Relaxed surfaces of WScB4 (P2/m)

Miller indices refer to the conventional cell with roughly a = 5.9 Å, b = 3.5 Å, c = 17.2 Å, beta = 94.7°. A slab's termination, or an adsorbate's site, needn't be the most stable one. Unless it was free, the lattice is the bulk crystal's, which may come from another functional.

A (21-2) slab (120 B, 30 Sc and 30 W atoms), relaxed in r2SCAN:
180
Lattice="9.1984 0 0 2.8871 17.4488 0 0 0 24.9812" pbc="T T F"
B 7.669 13.932 7.523
B 1.213 2.141 7.639
B 6.746 7.915 7.619
B 7.768 12.308 7.552
B 5.271 0.487 7.724
B 5.587 2.126 7.727
B 1.912 8.062 7.744
B 2.553 12.049 7.72
B 2.852 13.68 7.746
W 3.408 1.592 7.832
B 1.677 6.391 7.779
B 7.069 10.871 7.825
W 9.865 13.173 7.84
W 9.004 7.521 7.871
Sc 5.288 12.579 7.911
Sc 8.057 0.939 7.986
Sc 4.54 6.703 7.99
B 3.637 16.433 8.03
B 6.39 4.812 8.108
B 1.494 0.46 8.198
B 7.64 9.276 8.204
B 8.676 15.066 8.22
B 2.179 3.441 8.263
B 7.157 6.288 8.333
W 5.391 9.601 8.348
Sc 6.371 16.14 8.345
Sc 9.126 4.6 8.386
Sc 10.057 10.257 8.374
B 6.698 3.175 8.498
B 2.568 5.151 8.462
B 3.165 8.956 8.463
B 3.466 10.832 8.477
B 3.955 14.803 8.461
B 9.094 16.774 8.489
W 4.447 3.836 8.589
W 10.925 15.444 8.558
W 7.439 13.605 9.744
B 2.844 0.755 9.798
W 0.937 2.045 9.814
B 7.815 2.68 9.815
B 8.476 6.69 9.808
B 4.193 8.291 9.839
B 8.722 8.557 9.772
B 9.389 12.367 9.832
B 5.107 14.297 9.756
B 3.215 2.443 9.9
W 6.564 7.909 9.902
B 4.681 11.181 9.906
B 9.709 14.045 9.894
B 10.294 17.02 10.04
B 3.882 5.342 10.139
Sc 5.5 1.408 10.177
Sc 1.847 7.208 10.15
Sc 2.779 13.003 10.153
B 5.436 12.636 10.449
B 8.148 1.031 10.55
Sc 7.449 10.687 10.54
W 8.456 15.836 10.539
W 1.981 4.239 10.584
Sc 6.495 4.96 10.618
B 4.61 6.777 10.645
B 5.125 9.628 10.62
W 2.82 10.019 10.572
Sc 3.785 16.549 10.593
B 8.826 3.822 10.721
B 6.129 15.375 10.681
B 4.185 3.598 10.801
B 9.754 9.437 10.799
B 10.064 11.21 10.842
B 10.674 15.255 10.758
B 6.473 17.093 10.833
B 9.194 5.543 10.868
B 6.667 12.779 11.849
B 9.392 1.229 11.929
B 7.049 14.5 11.923
B 0.55 2.941 11.963
B 5.823 7.146 11.993
B 6.097 8.942 11.955
W 7.437 2.546 12.132
B 5.174 3.132 12.129
W 3.857 8.358 12.132
B 1.531 8.746 12.089
W 4.721 14.113 12.074
B 2.461 14.755 12.082
B 1.224 5.71 12.235
B 2.068 11.59 12.173
B 7.69 17.35 12.189
Sc 2.876 1.798 12.276
Sc 8.417 7.645 12.31
Sc 9.365 13.406 12.255
Sc 3.814 5.384 12.726
Sc 4.762 11.145 12.671
B 2.757 13.08 12.746
Sc 10.303 16.992 12.705
B 5.489 1.44 12.793
B 1.913 7.2 12.808
W 9.322 10.432 12.849
W 5.742 16.244 12.849
B 1.52 4.035 12.899
W 8.458 4.677 12.908
B 2.45 10.044 12.892
B 8.005 15.658 12.852
B 7.082 9.848 13.026
B 7.356 11.644 12.988
B 3.43 15.849 13.018
B 0.9 0.112 13.052
B 6.13 4.29 13.058
B 6.512 6.011 13.132
B 6.706 1.697 14.148
B 3.115 7.58 14.139
B 3.985 13.246 14.114
B 2.505 3.535 14.223
B 3.425 9.353 14.182
B 8.994 15.192 14.18
B 7.05 3.415 14.3
B 8.569 12.013 14.336
B 4.353 14.968 14.26
B 2.144 0.31 14.431
Sc 9.395 2.241 14.388
W 4.723 2.954 14.442
Sc 5.73 8.103 14.441
W 10.359 8.771 14.409
B 8.054 9.162 14.361
Sc 6.684 13.829 14.363
W 11.198 14.55 14.397
B 7.743 6.154 14.532
Sc 1.202 5.787 14.828
Sc 2.134 11.582 14.831
B 9.297 13.448 14.842
Sc 7.679 17.382 14.804
B 2.885 1.769 14.941
B 3.47 4.744 15.087
B 3.79 6.423 15.149
B 8.498 7.609 15.075
B 8.986 10.499 15.142
W 6.616 10.881 15.079
B 9.964 16.347 15.081
B 7.448 0.586 15.183
B 8.072 4.493 15.225
W 5.74 5.185 15.237
B 4.457 10.233 15.209
B 4.703 12.099 15.173
B 5.364 16.11 15.167
W 3.044 16.745 15.168
W 2.254 3.346 16.423
W 8.732 14.954 16.392
B 4.085 2.016 16.492
B 9.224 3.987 16.52
B 9.713 7.958 16.504
B 10.015 9.834 16.519
B 10.611 13.638 16.519
B 6.481 15.615 16.483
Sc 6.808 2.649 16.637
Sc 3.122 8.533 16.607
W 7.788 9.189 16.633
B 6.022 12.502 16.648
Sc 4.053 14.19 16.595
B 11 15.349 16.719
B 8.798 0.881 16.783
B 4.503 3.724 16.762
B 5.539 9.514 16.777
B 6.789 13.978 16.873
Sc 2.235 0.402 16.995
B 9.542 2.357 16.952
Sc 8.639 12.087 16.991
W 3.314 5.617 17.141
Sc 7.892 6.211 17.07
W 4.175 11.268 17.11
W 9.771 17.198 17.149
B 1.129 5.11 17.235
B 6.11 7.918 17.157
B 2.068 10.728 17.237
B 2.304 12.398 17.202
B 5.021 0.854 17.257
B 1.428 6.74 17.261
B 2.768 16.649 17.342
B 7.592 16.664 17.254
B 5.411 6.482 17.429
B 6.433 10.874 17.362
B 5.51 4.858 17.458

A (211) slab (120 B, 30 Sc and 30 W atoms), relaxed in r2SCAN:
180
Lattice="9.1984 0 0 1.7935 17.4299 0 0 0 24.9946" pbc="T T F"
B 4.697 10.15 7.528
B 4.756 11.761 7.528
B 1.048 4.63 7.636
B 3.787 16.147 7.596
B 8.761 12.081 7.744
B 6.128 0.349 7.788
B 5.44 4.41 7.758
B 5.227 6.092 7.803
B 9.067 10.459 7.78
B 4.116 13.211 7.845
B 8.175 16.11 7.77
W 3.35 4.987 7.895
W 6.876 10.954 7.865
Sc 2.295 11.533 7.933
W 6.037 16.605 7.868
Sc 10.692 17.369 7.948
B 1.484 1.687 7.988
Sc 8.061 5.797 7.999
B 9.888 7.698 8.098
B 1.976 3.294 8.209
B 5.708 9.02 8.208
B 4.691 14.817 8.198
B 2.384 0.344 8.251
B 1.468 6.229 8.315
Sc 4.396 2.175 8.369
W 8.955 2.902 8.36
Sc 3.433 7.914 8.371
Sc 7.105 13.899 8.396
W 2.429 14.497 8.354
B 7.031 1.622 8.491
B 6.69 3.505 8.472
B 6.123 7.321 8.523
B 0.971 9.336 8.485
B 9.685 13.289 8.502
B 9.396 15.151 8.474
W 7.96 8.687 8.591
W 4.456 10.512 9.748
B 3.683 0.045 9.779
B 3.046 3.947 9.783
B 7.71 4.208 9.839
B 2.804 5.825 9.823
B 2.135 9.82 9.771
B 6.409 11.764 9.849
B 5.748 15.598 9.787
B 10.414 15.807 9.828
W 0.89 4.617 9.923
B 6.732 10.093 9.919
B 1.699 12.94 9.932
W 3.582 16.216 9.872
B 8.254 1.345 9.963
B 7.366 7.163 10.112
Sc 5.369 5.309 10.165
Sc 8.999 11.126 10.186
Sc 8.072 16.937 10.163
B 2.45 11.478 10.474
Sc 1.744 1.781 10.554
W 6.343 2.473 10.58
B 8.645 2.906 10.634
B 8.111 5.733 10.638
Sc 0.801 7.559 10.623
W 5.483 8.3 10.568
Sc 4.466 13.448 10.556
W 9.037 14.105 10.602
B 2.145 14.504 10.633
B 10.799 17.354 10.555
B 3.14 8.717 10.694
B 4.379 1.219 10.844
B 4.057 3.009 10.79
B 7.691 8.897 10.789
B 6.773 14.705 10.813
B 3.506 6.992 10.865
B 7.078 12.923 10.862
B 4.056 9.624 11.929
B 3.68 11.343 11.856
B 2.811 17.063 11.932
B 0.405 3.569 11.973
B 9.326 5.376 12.002
B 3.111 15.234 11.958
B 5.022 3.751 12.076
W 7.35 4.16 12.132
B 8.677 9.362 12.121
W 1.731 9.991 12.1
B 7.748 15.384 12.102
W 10.065 15.81 12.122
B 5.583 0.932 12.193
B 4.722 6.827 12.219
B 8.289 12.545 12.206
Sc 2.719 4.878 12.319
Sc 6.381 10.731 12.277
Sc 5.435 16.515 12.315
Sc 8.259 1.35 12.679
Sc 7.312 7.134 12.717
Sc 1.777 12.987 12.676
B 5.405 5.32 12.789
B 8.971 11.038 12.776
B 8.111 16.932 12.802
W 3.628 2.054 12.873
B 5.945 2.481 12.893
W 2.764 7.873 12.895
B 5.017 8.502 12.874
W 6.343 13.705 12.862
B 8.672 14.114 12.918
B 1.384 2.631 13.037
B 4.368 12.489 12.993
B 4.091 14.296 13.022
B 1.685 0.802 13.063
B 0.815 6.522 13.139
B 9.637 8.241 13.066
B 6.615 4.941 14.133
B 10.188 10.873 14.13
B 6.921 3.16 14.182
B 6.003 8.968 14.205
B 9.637 14.856 14.205
B 9.315 16.645 14.151
B 1.356 9.147 14.3
B 2.895 0.511 14.439
B 2.351 3.361 14.362
W 4.656 3.759 14.393
Sc 9.227 4.417 14.439
W 8.211 9.564 14.426
Sc 3.694 10.306 14.371
B 5.583 12.132 14.356
B 5.048 14.958 14.361
W 7.351 15.392 14.415
Sc 2.751 16.084 14.441
B 2.045 6.387 14.521
Sc 5.621 0.928 14.831
Sc 4.694 6.739 14.809
Sc 8.325 12.556 14.829
B 6.327 10.701 14.883
B 5.44 16.52 15.031
W 0.913 1.649 15.123
B 2.796 4.925 15.063
B 7.284 6.101 15.145
B 6.962 7.772 15.075
W 3.605 13.248 15.072
B 8.217 0.39 15.215
B 3.279 2.058 15.167
B 7.946 2.267 15.207
W 9.238 7.353 15.246
B 2.36 8.045 15.224
B 1.691 12.039 15.172
B 5.984 13.657 15.156
B 1.449 13.918 15.211
W 5.734 9.178 16.404
B 4.298 2.714 16.521
B 4.009 4.576 16.493
B 3.524 8.529 16.509
B 7.571 10.543 16.472
B 7.003 14.36 16.523
B 6.663 16.242 16.504
W 2.066 3.368 16.641
Sc 6.588 3.966 16.598
Sc 1.062 9.951 16.623
W 4.738 14.963 16.634
Sc 9.298 15.69 16.625
B 0.318 0.091 16.744
B 3.027 11.636 16.679
B 9.002 3.048 16.797
B 7.986 8.844 16.787
B 2.519 14.571 16.786
B 3.805 10.167 16.897
Sc 3.002 0.496 17.047
Sc 5.633 12.068 16.996
B 3.011 16.177 17.007
W 7.656 1.26 17.127
B 9.578 4.654 17.15
Sc 2.2 6.332 17.062
W 6.817 6.911 17.13
W 10.343 12.877 17.099
B 5.772 0.086 17.207
B 5.519 1.754 17.224
B 4.627 7.406 17.214
B 8.467 11.773 17.192
B 8.254 13.455 17.237
B 4.932 5.784 17.251
B 0.708 1.718 17.399
B 3.447 13.234 17.358
B 8.937 6.103 17.467
B 8.996 7.715 17.466

A (016) slab (120 B, 30 Sc and 30 W atoms), relaxed in r2SCAN:
180
Lattice="5.9084 0 0 -1.4137 27.2012 0 0 0 24.8842" pbc="T T F"
B 4.365 1.763 7.556
B 3.032 10.819 7.552
B 1.522 11.478 7.65
B 4.414 19.88 7.563
B 3.577 6.118 7.708
B 5.271 6.139 7.729
B 3.863 15.163 7.738
B 0.017 20.537 7.654
W 4.424 4.096 7.83
B 2.178 15.205 7.759
B 3.583 24.211 7.754
B -0.632 24.257 7.779
B 1.422 1.748 7.946
Sc 4.471 8.74 7.916
B 0.006 10.84 7.892
W 2.946 13.146 7.863
Sc 2.978 17.792 7.931
B 1.534 19.904 7.909
W 4.505 22.208 7.874
Sc 4.469 26.907 7.917
B 2.931 2.495 8.139
B -0.036 2.433 8.193
W 2.888 0.233 8.305
Sc 1.488 4.701 8.307
W 1.466 9.32 8.262
B 4.468 11.525 8.264
Sc 0.041 13.751 8.305
W 0.073 18.382 8.273
B 2.98 20.59 8.283
Sc 1.502 22.815 8.32
B 0.513 7.205 8.429
B 2.409 7.152 8.41
B 5.036 16.209 8.432
B 2.425 25.277 8.435
B 1.021 16.261 8.454
B 0.513 25.324 8.473
B 3.457 3.637 9.725
B 5.375 3.666 9.733
B 2.934 8.261 9.748
B 4.033 12.694 9.708
B 3.419 21.757 9.722
W 4.432 1.601 9.835
W 2.995 10.68 9.831
B 4.514 17.322 9.762
W 4.454 19.739 9.842
B 2.956 26.387 9.774
B 0.052 8.362 9.892
B 2.185 12.795 9.861
B 1.486 17.428 9.91
B -0.647 21.86 9.877
B 0.062 26.492 9.934
Sc 4.447 6.135 10.105
Sc 2.991 15.218 10.136
Sc 4.467 24.285 10.152
Sc 1.502 2.004 10.501
W 1.463 6.652 10.528
B 4.417 8.861 10.462
Sc 0.035 11.071 10.483
W 0.08 15.717 10.547
B 3.032 17.928 10.477
Sc 1.504 20.136 10.502
B 4.434 27.004 10.507
B 1.531 9.007 10.566
B 0.009 18.071 10.581
W 1.468 24.776 10.558
B 1.554 27.117 10.59
B 2.357 4.474 10.726
B 5.128 13.538 10.728
B 2.325 22.603 10.746
B 0.539 4.522 10.784
B 1.042 13.606 10.831
B 0.495 22.668 10.851
B 3.959 10.009 11.84
B 3.513 0.969 11.914
B 5.374 0.952 11.885
B 2.095 10.053 11.926
B -0.556 19.12 11.94
B 3.491 19.073 11.854
B 2.931 5.539 12.007
W 3.022 7.901 12.038
B 4.52 14.6 12.014
B 2.932 23.669 12.035
B 0.069 5.658 12.134
W 4.426 16.966 12.055
W 3.021 26.031 12.073
B 1.468 14.743 12.173
B 0.071 23.817 12.192
Sc 4.43 3.453 12.257
Sc 3.005 12.531 12.271
Sc 4.445 21.595 12.287
Sc 0.05 8.347 12.597
Sc 1.489 17.411 12.613
Sc 0.065 26.489 12.627
B 4.423 6.125 12.693
B 3.027 15.199 12.711
W 1.474 3.911 12.811
B 1.562 6.273 12.849
W 0.068 12.976 12.829
W 1.472 22.041 12.846
B 4.426 24.284 12.751
B 5.051 10.822 12.944
B -0.026 15.342 12.871
B 1.563 24.403 12.878
B 0.535 1.788 13
B 2.396 1.772 12.97
B 1.004 10.869 13.03
B 0.536 19.933 13.044
B 2.4 19.889 12.958
B 3.999 7.274 14.033
B 2.17 7.339 14.138
B 3.453 16.336 14.053
B 3.956 25.42 14.1
B -0.634 16.404 14.156
B 2.137 25.468 14.158
B 2.941 2.825 14.295
W 3.026 5.166 14.326
B 4.486 11.871 14.303
W 4.414 14.225 14.337
B 2.963 20.935 14.318
Sc 4.407 0.737 14.383
B 0.061 2.938 14.377
Sc 2.991 9.806 14.382
B 1.462 12.014 14.407
Sc 4.46 18.871 14.401
B 0.078 21.081 14.422
W 3.031 23.29 14.356
Sc 0.028 5.657 14.732
Sc 1.504 14.724 14.748
Sc 0.047 23.807 14.779
W 1.477 1.14 15.049
B 4.433 3.45 14.951
B 5.142 8.082 15.007
W 0.041 10.203 15.042
B 3.009 12.514 14.974
B 2.31 17.147 15.023
B 4.442 21.58 14.992
B 1.539 3.555 15.11
B -0.02 12.62 15.122
W 1.5 19.262 15.053
B 1.56 21.681 15.136
B 1.076 8.185 15.162
B 0.462 17.248 15.177
B -0.881 26.276 15.151
B 1.037 26.305 15.159
B 3.981 4.618 16.411
B 2.07 4.665 16.45
B 3.474 13.681 16.43
B -0.542 13.733 16.453
B 3.982 22.737 16.456
B 2.085 22.79 16.475
W 3.02 2.508 16.58
Sc 2.993 7.127 16.565
B 1.515 9.352 16.602
W 4.422 11.56 16.611
Sc 4.454 16.191 16.579
B 0.027 18.417 16.62
W 3.028 20.622 16.623
Sc 3.007 25.241 16.577
B 2.978 0.246 16.745
B 0.036 0.308 16.691
B 4.487 0.993 16.938
Sc 0.025 3.035 16.968
W -0.01 7.734 17.01
B 2.961 10.038 16.975
Sc 1.517 12.15 16.953
W 1.549 16.796 17.021
B 4.488 19.102 16.992
Sc 0.024 21.202 16.968
B 0.911 5.731 17.131
B 5.126 5.685 17.105
B 2.316 14.737 17.126
B 0.631 14.779 17.146
W 0.07 25.846 17.055
B 4.478 9.405 17.23
B 2.973 18.464 17.234
B -0.777 23.803 17.156
B 0.918 23.824 17.176
B 1.544 0.978 17.328
B 0.08 10.062 17.321
B 1.463 19.123 17.332

A (10-2) slab (72 B, 18 Sc and 18 W atoms), relaxed in r2SCAN:
108
Lattice="3.525 0 0 0 20.0205 0 0 0 30.4779" pbc="T T F"
Sc 0 4.003 7.601
B 1.762 5.83 7.67
B 1.762 2.104 8.133
B 1.762 7.498 8.155
Sc 0 16.743 8.499
B 1.762 18.563 8.606
B 1.762 0.39 8.764
W 0 6.542 8.924
B 1.762 14.988 9.037
B 1.762 4.947 9.243
W 0 1.757 9.432
Sc 0 9.539 9.365
B 1.762 3.275 9.453
B 1.762 11.379 9.468
B 1.762 13.225 9.655
W 0 19.293 9.801
B 1.762 7.795 9.872
B 1.762 17.802 10.201
W 0 14.569 10.359
B 1.762 16.112 10.411
B 1.762 6.095 10.531
B 1.762 0.65 10.616
W 0 12.073 10.649
B 1.762 2.344 11.02
B 1.762 10.6 11.066
Sc 0 4.327 11.182
B 1.762 8.903 11.257
W 0 7.354 11.363
B 1.762 19.124 11.435
B 1.762 13.441 11.481
B 1.762 15.117 11.925
Sc 0 17.166 12.066
B 1.762 6.113 12.26
B 1.762 11.916 12.304
Sc 0 0.827 12.501
B 1.762 2.926 12.645
B 1.762 7.853 12.789
Sc 0 9.971 12.921
B 1.762 18.945 13.128
B 1.762 4.687 13.183
Sc 0 13.668 13.358
B 1.762 15.654 13.546
B 1.762 17.376 13.932
B 1.762 11.751 14.003
W 0 3.44 14.062
B 1.762 1.897 14.178
Sc 0 6.453 14.24
B 1.762 0.194 14.431
B 1.762 8.423 14.412
W 0 18.73 14.645
B 1.762 10.158 14.789
B 1.762 4.706 14.941
W 0 16.246 14.965
B 1.762 14.74 15.136
B 1.762 13.02 15.342
B 1.762 3.034 15.537
W 0 11.514 15.513
B 1.762 17.603 15.689
W 0 9.03 15.833
B 1.762 7.546 16.047
B 1.762 19.338 16.066
Sc 0 1.286 16.238
B 1.762 5.843 16.3
W 0 4.3 16.416
B 1.762 10.384 16.546
B 1.762 16.009 16.475
B 1.762 12.106 16.932
Sc 0 14.092 17.12
B 1.762 3.053 17.295
B 1.762 8.816 17.35
Sc 0 17.789 17.557
B 1.762 19.907 17.689
B 1.762 4.814 17.833
Sc 0 6.913 17.977
B 1.762 1.627 18.218
B 1.762 15.845 18.174
Sc 0 10.595 18.412
B 1.762 12.643 18.553
B 1.762 8.636 19.043
B 1.762 14.319 18.996
W 0 0.386 19.115
B 1.762 18.857 19.221
Sc 0 3.413 19.296
B 1.762 17.16 19.412
B 1.762 5.395 19.458
W 0 15.687 19.829
B 1.762 1.645 19.947
B 1.762 7.09 19.862
B 1.762 11.649 20.067
W 0 13.191 20.119
B 1.762 9.958 20.276
B 1.762 19.965 20.606
W 0 8.468 20.676
B 1.762 14.535 20.823
B 1.762 4.464 21.025
W 0 5.983 21.046
B 1.762 16.381 21.01
Sc 0 18.221 21.113
B 1.762 2.793 21.235
B 1.762 12.772 21.441
W 0 1.198 21.554
B 1.762 7.349 21.714
B 1.762 9.198 21.872
Sc 0 11.017 21.979
B 1.762 0.242 22.323
B 1.762 5.635 22.345
B 1.762 1.91 22.808
Sc 0 3.737 22.876
